Relaxed structures: Pm-3m FeNi3(100) on Fm-3m TiC(100)

4 cells of FeNi3(100) on 5 of TiC(100), with [001] along [01-3]; the film is strained by −2.4% and −2.4% in the plane and +2.7% along its normal. The learned potential PET-MAD placed the film on the substrate, for up to three pairs of terminations. DFT then relaxed up to 6 Å on each side of the interface, with the rest of the substrate held and the rest of the film rigid, and the same atoms of each slab alone.

The interface (30 C, 16 Fe, 48 Ni and 30 Ti atoms), relaxed in r2SCAN+rVV10:
124
Lattice="3.0589 6.1178 0 -6.1178 3.0589 0 0 0 40.32" pbc="T T F"
C -0.001 0 7.45
C -3.06 3.059 7.45
C -0.001 3.059 7.45
C -3.06 6.118 7.45
C -0.001 6.118 7.45
Ti -1.531 1.53 7.551
Ti -4.59 4.589 7.551
Ti -1.531 4.589 7.551
Ti 1.528 4.589 7.551
Ti -1.531 7.648 7.551
Ti -0.001 0.002 9.64
C -1.531 1.529 9.623
Ti -3.06 3.061 9.64
Ti -0.001 3.061 9.64
C -4.59 4.588 9.623
C -1.531 4.588 9.623
C 1.528 4.588 9.623
Ti -3.06 6.12 9.64
Ti -0.001 6.12 9.64
C -1.531 7.647 9.623
Ti -1.531 1.532 11.784
C -3.059 3.058 11.777
C 0 3.058 11.777
Ti -4.589 4.591 11.784
Ti -1.531 4.591 11.784
Ti 1.528 4.591 11.784
C -3.059 6.117 11.777
C 0 6.117 11.777
C 3.059 6.117 11.777
Ti -1.53 7.65 11.784
Ti -0.01 0.008 13.914
C -1.525 1.527 13.948
Ti -3.052 3.068 13.916
Ti 0 3.059 13.933
C 1.524 4.592 13.947
Ti -3.067 6.11 13.916
Ti 0.009 6.111 13.914
C -4.586 4.591 13.954
C -1.533 4.587 13.954
C -1.53 7.648 13.954
Ti -1.53 7.648 15.978
Ti -1.534 1.53 16.068
C -3.068 3.045 16.115
C 0 3.059 16.09
Ti -4.583 4.576 16.072
Ti -1.535 4.601 16.072
Ti 1.534 4.588 16.068
C -3.051 6.132 16.116
C -0.021 6.131 16.11
C -3.038 9.164 16.111
Ti 0.001 3.06 18.136
Ti -2.989 3.042 18.18
Ti -6.106 3.079 18.166
Ti -3.127 6.131 18.181
Ti -0.014 6.097 18.163
C -1.466 1.499 18.288
C 1.465 4.62 18.285
C -4.567 4.609 18.373
C -1.55 4.568 18.366
C -1.529 7.649 18.942
Fe -0.875 1.499 20.265
Ni -1.483 3.859 20.299
Fe 0.892 4.637 20.261
Ni -4.626 5.344 20.306
Fe -3.921 3.133 20.431
Fe -2.192 6.073 20.435
Ni -0.069 7.005 20.46
Ni -2.98 8.317 20.473
Ni 0.004 3.071 22.124
Ni 1.534 6.13 22.136
Ni -2.276 2.341 22.173
Ni -5.388 3.851 22.19
Ni -3.053 4.6 22.163
Ni -0.719 5.35 22.184
Ni -3.833 6.859 22.177
Ni -1.522 7.659 22.28
Fe -0.764 1.553 23.96
Fe -3.818 3.079 23.971
Ni -1.518 3.84 23.966
Fe 0.774 4.59 23.961
Ni -4.59 5.361 23.968
Fe -2.289 6.121 23.971
Ni 0.026 6.889 23.976
Ni -3.074 8.429 23.976
Ni -2.289 2.306 25.762
Ni 0.005 3.071 25.762
Ni -5.348 3.835 25.762
Ni -3.054 4.6 25.762
Ni -0.759 5.365 25.762
Ni 1.535 6.13 25.762
Ni -3.818 6.894 25.762
Ni -1.524 7.659 25.762
Fe -0.759 1.541 27.56
Fe -3.818 3.071 27.56
Ni -1.524 3.835 27.56
Fe 0.77 4.6 27.56
Ni -4.583 5.365 27.56
Fe -2.289 6.13 27.56
Ni 0.005 6.894 27.56
Ni -3.054 8.424 27.56
Ni -2.289 2.306 29.359
Ni 0.005 3.071 29.359
Ni -5.348 3.835 29.359
Ni -3.054 4.6 29.359
Ni -0.759 5.365 29.359
Ni 1.535 6.13 29.359
Ni -3.818 6.894 29.359
Ni -1.524 7.659 29.359
Fe -0.759 1.541 31.158
Fe -3.818 3.071 31.158
Ni -1.524 3.835 31.158
Fe 0.77 4.6 31.158
Ni -4.583 5.365 31.158
Fe -2.289 6.13 31.158
Ni 0.005 6.894 31.158
Ni -3.054 8.424 31.158
Ni -2.289 2.306 32.957
Ni 0.005 3.071 32.957
Ni -5.348 3.835 32.957
Ni -3.054 4.6 32.957
Ni -0.759 5.365 32.957
Ni 1.535 6.13 32.957
Ni -3.818 6.894 32.957
Ni -1.524 7.659 32.957

The strained slab of Pm-3m FeNi3(100) alone (16 Fe and 48 Ni atoms), relaxed in r2SCAN+rVV10:
64
Lattice="3.0589 6.1178 0 -6.1178 3.0589 0 0 0 25.6" pbc="T T F"
Fe -0.758 1.54 6.474
Fe -3.817 3.07 6.474
Fe 0.772 4.599 6.474
Fe -2.287 6.129 6.474
Ni -1.522 3.834 6.588
Ni -4.581 5.364 6.588
Ni 0.007 6.893 6.588
Ni -3.052 8.423 6.588
Ni -2.287 2.305 8.31
Ni 0.007 3.07 8.31
Ni -5.346 3.834 8.31
Ni -3.052 4.599 8.31
Ni -0.758 5.364 8.31
Ni 1.537 6.129 8.31
Ni -3.817 6.893 8.31
Ni -1.522 7.658 8.31
Fe -0.758 1.54 10.099
Fe -3.817 3.07 10.099
Ni -1.522 3.834 10.109
Fe 0.772 4.599 10.099
Ni -4.581 5.364 10.109
Fe -2.287 6.129 10.099
Ni 0.007 6.893 10.109
Ni -3.052 8.423 10.109
Ni -2.287 2.305 11.901
Ni 0.007 3.07 11.901
Ni -5.346 3.834 11.901
Ni -3.052 4.599 11.901
Ni -0.758 5.364 11.901
Ni 1.537 6.129 11.901
Ni -3.817 6.893 11.901
Ni -1.522 7.658 11.901
Fe -0.758 1.54 13.699
Fe -3.817 3.07 13.699
Ni -1.522 3.834 13.699
Fe 0.772 4.599 13.699
Ni -4.581 5.364 13.699
Fe -2.287 6.129 13.699
Ni 0.007 6.893 13.699
Ni -3.052 8.423 13.699
Ni -2.287 2.305 15.498
Ni 0.007 3.07 15.498
Ni -5.346 3.834 15.498
Ni -3.052 4.599 15.498
Ni -0.758 5.364 15.498
Ni 1.537 6.129 15.498
Ni -3.817 6.893 15.498
Ni -1.522 7.658 15.498
Fe -0.758 1.54 17.297
Fe -3.817 3.07 17.297
Ni -1.522 3.834 17.297
Fe 0.772 4.599 17.297
Ni -4.581 5.364 17.297
Fe -2.287 6.129 17.297
Ni 0.007 6.893 17.297
Ni -3.052 8.423 17.297
Ni -2.287 2.305 19.096
Ni 0.007 3.07 19.096
Ni -5.346 3.834 19.096
Ni -3.052 4.599 19.096
Ni -0.758 5.364 19.096
Ni 1.537 6.129 19.096
Ni -3.817 6.893 19.096
Ni -1.522 7.658 19.096

The interface (30 C, 16 Fe, 48 Ni and 30 Ti atoms), relaxed in r2SCAN+rVV10:
124
Lattice="3.0589 6.1178 0 -6.1178 3.0589 0 0 0 40.32" pbc="T T F"
C -0.001 0 7.44
C -3.06 3.059 7.44
C -0.001 3.059 7.44
C -3.06 6.118 7.44
C -0.001 6.118 7.44
Ti -1.531 1.53 7.541
Ti -4.59 4.589 7.541
Ti -1.531 4.589 7.541
Ti 1.528 4.589 7.541
Ti -1.531 7.648 7.541
Ti -0.001 0.002 9.63
C -1.531 1.529 9.614
Ti -3.06 3.061 9.63
Ti -0.001 3.061 9.63
C -4.59 4.588 9.614
C -1.531 4.588 9.614
C 1.528 4.588 9.614
Ti -3.06 6.12 9.63
Ti -0.001 6.12 9.63
C -1.531 7.647 9.614
Ti -1.531 1.532 11.775
C -3.059 3.058 11.767
C 0 3.058 11.767
Ti -4.589 4.591 11.775
Ti -1.531 4.591 11.775
Ti 1.528 4.591 11.775
C -3.059 6.117 11.767
C 0 6.117 11.767
C 3.059 6.117 11.767
Ti -1.53 7.65 11.775
Ti -0.014 0.013 13.909
C -1.527 1.529 13.943
Ti -3.05 3.074 13.909
Ti -0.001 3.062 13.934
C -4.587 4.595 13.944
C -1.534 4.588 13.942
C 1.524 4.594 13.943
Ti -3.071 6.108 13.909
Ti 0.011 6.11 13.909
C -1.531 7.65 13.947
Ti -1.532 7.652 15.954
Ti -1.543 1.534 16.075
C -3.075 3.043 16.111
C -6.1 3.05 16.113
C -0.002 3.063 16.082
Ti -4.591 4.581 16.076
Ti -1.532 4.605 16.076
Ti 1.539 4.592 16.076
C -3.049 6.142 16.112
C -0.022 6.135 16.111
Ti -0.003 3.067 18.143
Ti -0.004 0.06 18.186
Ti -3.007 3.063 18.183
Ti -3.115 6.12 18.187
Ti -0.003 6.071 18.184
C -1.495 1.516 18.295
C -4.57 4.634 18.302
C -1.553 4.556 18.289
C 1.486 4.617 18.296
C -1.539 7.663 19.148
Ni -0.88 1.558 20.192
Ni -1.539 3.962 20.189
Ni 0.859 4.613 20.194
Ni -4.602 5.282 20.198
Ni -3.892 3.056 20.414
Ni -2.256 6.188 20.429
Ni -0.05 6.966 20.415
Ni -3.036 8.39 20.43
Ni -0.015 3.092 22.027
Fe -2.281 2.361 22.089
Fe -5.4 3.885 22.094
Ni -3.07 4.619 22.104
Fe -0.742 5.359 22.093
Ni 1.516 6.151 22.104
Fe -3.865 6.879 22.097
Ni -1.54 7.683 22.23
Ni -0.779 1.571 23.901
Ni -3.835 3.104 23.916
Ni -1.535 3.857 23.901
Ni 0.752 4.614 23.902
Ni -4.609 5.385 23.902
Ni -2.308 6.139 23.914
Ni -0.001 6.915 23.915
Ni -3.084 8.447 23.915
Fe -2.307 2.328 25.695
Ni -0.013 3.092 25.695
Fe -5.366 3.857 25.695
Ni -3.072 4.622 25.695
Fe -0.778 5.386 25.695
Ni 1.516 6.151 25.695
Fe -3.837 6.916 25.695
Ni -1.542 7.681 25.695
Ni -0.778 1.563 27.494
Ni -3.837 3.092 27.494
Ni -1.543 3.857 27.494
Ni 0.752 4.622 27.494
Ni -4.601 5.386 27.494
Ni -2.307 6.151 27.494
Ni -0.013 6.916 27.494
Ni -3.072 8.445 27.494
Fe -2.307 2.328 29.293
Ni -0.013 3.092 29.293
Fe -5.366 3.857 29.293
Ni -3.072 4.622 29.293
Fe -0.778 5.386 29.293
Ni 1.516 6.151 29.293
Fe -3.837 6.916 29.293
Ni -1.542 7.681 29.293
Ni -0.778 1.563 31.092
Ni -3.837 3.092 31.092
Ni -1.543 3.857 31.092
Ni 0.752 4.622 31.092
Ni -4.601 5.386 31.092
Ni -2.307 6.151 31.092
Ni -0.013 6.916 31.092
Ni -3.072 8.445 31.092
Fe -2.307 2.328 32.891
Ni -0.013 3.092 32.891
Fe -5.366 3.857 32.891
Ni -3.072 4.622 32.891
Fe -0.778 5.386 32.891
Ni 1.516 6.151 32.891
Fe -3.837 6.916 32.891
Ni -1.542 7.681 32.891

The strained slab of Pm-3m FeNi3(100) alone (16 Fe and 48 Ni atoms), relaxed in r2SCAN+rVV10:
64
Lattice="3.0589 6.1178 0 -6.1178 3.0589 0 0 0 25.6" pbc="T T F"
Ni -0.776 1.566 6.58
Ni -3.835 3.096 6.58
Ni -1.541 3.86 6.58
Ni 0.754 4.625 6.58
Ni -4.6 5.39 6.58
Ni -2.305 6.154 6.58
Ni -0.011 6.919 6.58
Ni -3.07 8.449 6.58
Fe -2.305 2.331 8.273
Ni -0.011 3.096 8.334
Fe -5.364 3.86 8.273
Ni -3.07 4.625 8.334
Fe -0.776 5.39 8.273
Ni 1.518 6.155 8.334
Fe -3.835 6.919 8.273
Ni -1.541 7.684 8.334
Ni -0.776 1.566 10.111
Ni -3.835 3.096 10.111
Ni -1.541 3.861 10.111
Ni 0.754 4.625 10.111
Ni -4.6 5.39 10.111
Ni -2.305 6.155 10.111
Ni -0.011 6.919 10.111
Ni -3.07 8.449 10.111
Fe -2.305 2.331 11.901
Ni -0.011 3.096 11.901
Fe -5.364 3.861 11.901
Ni -3.07 4.625 11.901
Fe -0.776 5.39 11.901
Ni 1.519 6.155 11.901
Fe -3.835 6.919 11.901
Ni -1.54 7.684 11.901
Ni -0.776 1.566 13.699
Ni -3.835 3.096 13.699
Ni -1.54 3.861 13.699
Ni 0.754 4.625 13.699
Ni -4.599 5.39 13.699
Ni -2.305 6.155 13.699
Ni -0.011 6.919 13.699
Ni -3.07 8.449 13.699
Fe -2.305 2.331 15.498
Ni -0.011 3.096 15.498
Fe -5.364 3.861 15.498
Ni -3.07 4.625 15.498
Fe -0.776 5.39 15.498
Ni 1.519 6.155 15.498
Fe -3.835 6.919 15.498
Ni -1.54 7.684 15.498
Ni -0.776 1.566 17.297
Ni -3.835 3.096 17.297
Ni -1.54 3.861 17.297
Ni 0.754 4.625 17.297
Ni -4.599 5.39 17.297
Ni -2.305 6.155 17.297
Ni -0.011 6.919 17.297
Ni -3.07 8.449 17.297
Fe -2.305 2.331 19.096
Ni -0.011 3.096 19.096
Fe -5.364 3.861 19.096
Ni -3.07 4.625 19.096
Fe -0.776 5.39 19.096
Ni 1.519 6.155 19.096
Fe -3.835 6.919 19.096
Ni -1.54 7.684 19.096
